Relaxed structures: P63/mmc La(0001) on P6/mmm YCu5(0001)

7 cells of La(0001) on 4 of YCu5(0001), with [1-540] along [11-20]; the film is strained by +0.7% and +0.7% in the plane and −0.6% along its normal. The learned potential PET-MAD placed the film on the substrate, for up to three pairs of terminations. DFT then relaxed up to 6 Å on each side of the interface, with the rest of the substrate held and the rest of the film rigid, and the same atoms of each slab alone.

The interface (Cu60La28Y12), relaxed in r2SCAN+rVV10:
100
Lattice="9.9897 0 0 -4.9949 8.6514 0 0 0 34.56" pbc="T T F"
Cu 2.495 1.444 6.848
Cu 7.49 1.444 6.848
Cu 0 2.886 6.848
Cu 4.995 2.886 6.848
Cu -0.002 5.769 6.848
Cu 4.993 5.769 6.848
Cu -2.497 7.211 6.848
Cu 2.498 7.211 6.848
Y 4.992 0.001 7.077
Y 9.987 0.001 7.077
Y 2.494 4.327 7.077
Y 7.489 4.327 7.077
Cu 2.497 0 8.863
Cu 7.492 0 8.863
Cu -1.249 2.163 8.863
Cu 1.25 2.164 8.864
Cu 3.746 2.163 8.863
Cu 6.245 2.164 8.864
Cu 0 4.326 8.863
Cu 4.995 4.326 8.863
Cu -3.746 6.489 8.863
Cu -1.247 6.49 8.864
Cu 1.249 6.489 8.863
Cu 3.747 6.49 8.864
Y 0 0.001 10.913
Y 4.995 0.001 10.913
Cu 2.498 1.443 10.863
Cu 7.493 1.443 10.863
Cu 0 2.884 10.864
Cu 4.995 2.884 10.864
Y -2.498 4.327 10.913
Y 2.497 4.327 10.913
Cu 0.001 5.768 10.863
Cu 4.996 5.768 10.863
Cu -2.497 7.21 10.864
Cu 2.497 7.21 10.864
Cu -2.499 8.648 12.848
Cu -1.247 2.161 12.852
Cu 1.249 2.163 12.86
Cu 3.749 2.167 12.879
Cu 6.243 2.169 12.856
Cu -0.002 4.327 12.859
Cu 4.997 4.33 12.885
Cu -1.244 6.49 12.879
Cu 1.257 6.488 12.851
Cu 3.752 6.482 12.882
Cu 6.241 6.483 12.882
Cu 2.501 8.649 12.885
Cu 2.472 1.396 14.831
Cu 7.493 1.508 14.832
Cu -0.014 2.883 14.832
Cu 0.066 5.758 14.838
Cu -2.515 7.25 14.847
Cu 5.042 2.884 14.867
Cu 4.992 5.769 14.919
Cu 2.479 7.146 14.866
Y 5.01 0.004 15.01
Y 2.545 4.314 14.965
Y 7.467 4.358 14.985
Y 4.981 8.616 15.003
Cu 7.531 0.018 16.733
Cu -1.292 6.384 16.745
Cu 3.698 2.21 16.775
Cu 1.295 2.265 16.801
Cu -0.07 4.314 16.829
Cu -1.17 2.055 16.855
Cu 6.25 2.126 16.912
Cu -3.712 6.498 16.943
Cu 1.196 6.564 16.942
Cu -2.391 8.649 16.896
Cu 4.967 4.301 16.988
Cu 3.745 6.538 16.975
La -2.103 3.644 19.025
La 1.876 4.505 18.972
La 0.729 0.683 19.079
La 4.445 2.07 19.449
La -1.148 7.054 19.405
La 2.326 8.347 19.458
La 5.15 5.797 19.563
La 8.684 1.326 22.218
La 2.188 2.517 22.25
La 5.086 0.023 22.31
La 5.856 3.692 22.282
La -0.545 4.961 22.253
La 2.901 6.2 22.258
La -3.446 7.483 22.285
La 0.943 0.888 25.269
La 4.511 2.124 25.269
La -1.911 3.36 25.269
La 1.656 4.596 25.269
La 5.224 5.832 25.269
La -1.198 7.068 25.269
La 2.37 8.304 25.269
La 3.081 0.474 28.02
La 6.649 1.71 28.02
La 0.227 2.946 28.02
La 3.795 4.182 28.02
La -2.627 5.418 28.02
La 0.941 6.654 28.02
La 4.508 7.89 28.02

The strained slab of P63/mmc La(0001) alone (La28), relaxed in r2SCAN+rVV10:
28
Lattice="9.9897 0 0 -4.9949 8.6514 0 0 0 21.6" pbc="T T F"
La 9.906 0.045 6.296
La 3.496 1.28 6.29
La 7.065 2.516 6.298
La 0.634 3.752 6.3
La 4.209 4.991 6.299
La -2.212 6.22 6.29
La 1.353 7.451 6.306
La 5.684 0.822 9.089
La -0.732 2.053 9.094
La 2.83 3.287 9.087
La 6.402 4.527 9.09
La -0.03 5.762 9.095
La 3.549 6.998 9.096
La -2.878 8.229 9.082
La 9.978 0.018 12.295
La 3.556 1.254 12.295
La 7.123 2.49 12.295
La 0.702 3.726 12.295
La 4.269 4.962 12.295
La -2.153 6.198 12.295
La 1.415 7.434 12.295
La 5.694 0.84 15.046
La -0.728 2.076 15.046
La 2.84 3.312 15.046
La 6.408 4.548 15.046
La -0.014 5.784 15.046
La 3.553 7.02 15.046
La -2.869 8.256 15.046

The interface (Cu60La28Y12), relaxed in r2SCAN+rVV10:
100
Lattice="9.9897 0 0 -4.9949 8.6514 0 0 0 34.56" pbc="T T F"
Cu 2.493 0.002 6.672
Cu 7.488 0.002 6.672
Cu 1.243 2.161 6.67
Cu 3.744 2.163 6.672
Cu 6.238 2.161 6.67
Cu 8.739 2.163 6.672
Cu -0.004 4.327 6.672
Cu 4.991 4.327 6.672
Cu -1.254 6.487 6.67
Cu 1.246 6.488 6.672
Cu 3.741 6.487 6.67
Cu 6.241 6.488 6.672
Y 4.994 0 8.543
Y 9.989 0 8.543
Y -2.498 4.326 8.543
Y 2.497 4.326 8.543
Cu 2.496 1.444 8.616
Cu 7.491 1.444 8.616
Cu 0.001 2.885 8.616
Cu 4.996 2.885 8.616
Cu -0.002 5.77 8.616
Cu 4.993 5.77 8.616
Cu -2.496 7.211 8.616
Cu 2.499 7.211 8.616
Cu 2.494 0 10.599
Cu 7.489 0 10.599
Cu 1.248 2.163 10.601
Cu 3.745 2.162 10.599
Cu 6.242 2.163 10.601
Cu 8.74 2.162 10.599
Cu -0.003 4.326 10.599
Cu 4.992 4.326 10.599
Cu -1.25 6.489 10.601
Cu 1.248 6.487 10.599
Cu 3.745 6.489 10.601
Cu 6.243 6.487 10.599
Y 4.995 8.646 12.448
Y 4.996 0.005 12.559
Cu 2.507 1.457 12.604
Cu 7.465 1.452 12.602
Cu -0.003 2.904 12.606
Y 2.492 4.324 12.57
Y 7.488 4.325 12.561
Cu 4.989 5.744 12.604
Cu -2.461 7.201 12.607
Cu 2.485 7.185 12.602
Cu 4.996 2.885 12.651
Cu -0.009 5.771 12.654
Cu 2.532 0.014 14.572
Cu 1.253 2.196 14.574
Cu 8.707 2.191 14.564
Cu -3.712 6.465 14.554
Cu 3.743 6.457 14.575
Cu 2.459 8.629 14.553
Cu 6.239 2.15 14.675
Cu 3.741 2.166 14.673
Cu 0.004 4.324 14.681
Cu 4.994 4.326 14.684
Cu -1.245 6.487 14.703
Cu 1.249 6.474 14.681
Y -0.006 0.015 15.997
Y 2.51 4.325 16.382
Y 7.493 4.308 16.355
Y -0.006 8.643 16.358
Cu 7.584 1.312 16.684
Cu 2.352 1.412 16.704
Cu -0.032 2.752 16.7
Cu 5.054 5.929 16.683
Cu -2.621 7.306 16.716
Cu 2.62 7.258 16.693
Cu 5 2.863 16.797
Cu 0.021 5.745 16.845
La -4.947 8.595 19.221
La 4.617 4.868 19.297
La 3.502 1.416 19.358
La 7.035 2.184 19.354
La 0.574 3.634 19.377
La -2.041 6.285 19.352
La 1.568 7.267 19.366
La 1.295 1.591 22.215
La 2.051 5.296 22.236
La 7.77 0.375 22.285
La 4.87 2.898 22.317
La -1.6 4.115 22.279
La 5.582 6.603 22.253
La -0.823 7.84 22.296
La 0.001 0.001 25.281
La 3.569 1.237 25.281
La 7.137 2.473 25.281
La 0.715 3.709 25.281
La 4.283 4.945 25.281
La -2.139 6.181 25.281
La 1.429 7.417 25.281
La 5.708 0.823 28.032
La -0.714 2.059 28.032
La 2.853 3.295 28.032
La 6.421 4.531 28.032
La -0.001 5.767 28.032
La 3.567 7.003 28.032
La -2.855 8.239 28.032
